Relaxed structures: CuVSSe

Biaxial strain was applied to CuVSSe in the (001) plane. Positive strain is tensile. Indices refer to the conventional cell of the ordered crystal (Pmm2). On the tetragonal axes of the simpler crystal in which V and Cu aren't told apart, (001) is of the type {001}. The atoms and the rest of the lattice relaxed, so that the only stress is the imposed one.

CuVSSe (Pmm2), -1% biaxial strain in the (001) plane, spin-polarized, relaxed in PBEsol (GPAW):
{"group": "Pmm2", "cell": {"a": 3.818, "b": 3.824, "c": 5.328}, "sites": [["Cu", "1a", 0, 0, 0.3209], ["S", "1c", 0.5, 0, 0.1037], ["Se", "1b", 0, 0.5, 0.5965], ["V", "1d", 0.5, 0.5, 0.8716]]}

CuVSSe (Pmm2), -0.5% biaxial strain in the (001) plane, spin-polarized, relaxed in PBEsol (GPAW):
{"group": "Pmm2", "cell": {"a": 3.837, "b": 3.843, "c": 5.288}, "sites": [["Cu", "1a", 0, 0, 0.3205], ["S", "1c", 0.5, 0, 0.1036], ["Se", "1b", 0, 0.5, 0.5966], ["V", "1d", 0.5, 0.5, 0.872]]}

CuVSSe (Pmm2), +0.5% biaxial strain in the (001) plane, spin-polarized, relaxed in PBEsol (GPAW):
{"group": "Pmm2", "cell": {"a": 3.875, "b": 3.882, "c": 5.208}, "sites": [["Cu", "1a", 0, 0, 0.3195], ["S", "1c", 0.5, 0, 0.1035], ["Se", "1b", 0, 0.5, 0.5969], ["V", "1d", 0.5, 0.5, 0.8728]]}

CuVSSe (Pmm2), +1% biaxial strain in the (001) plane, spin-polarized, relaxed in PBEsol (GPAW):
{"group": "Pmm2", "cell": {"a": 3.895, "b": 3.901, "c": 5.169}, "sites": [["Cu", "1a", 0, 0, 0.319], ["S", "1c", 0.5, 0, 0.1034], ["Se", "1b", 0, 0.5, 0.5971], ["V", "1d", 0.5, 0.5, 0.8732]]}

CuVSSe (Pmm2), +1% biaxial strain in the (001) plane, other dimensions held, spin-polarized, relaxed in PBEsol (GPAW):
{"group": "Pmm2", "cell": {"a": 3.895, "b": 3.901, "c": 5.248}, "sites": [["Cu", "1a", 0, 0, 0.3195], ["S", "1c", 0.5, 0, 0.1029], ["Se", "1b", 0, 0.5, 0.5977], ["V", "1d", 0.5, 0.5, 0.8726]]}
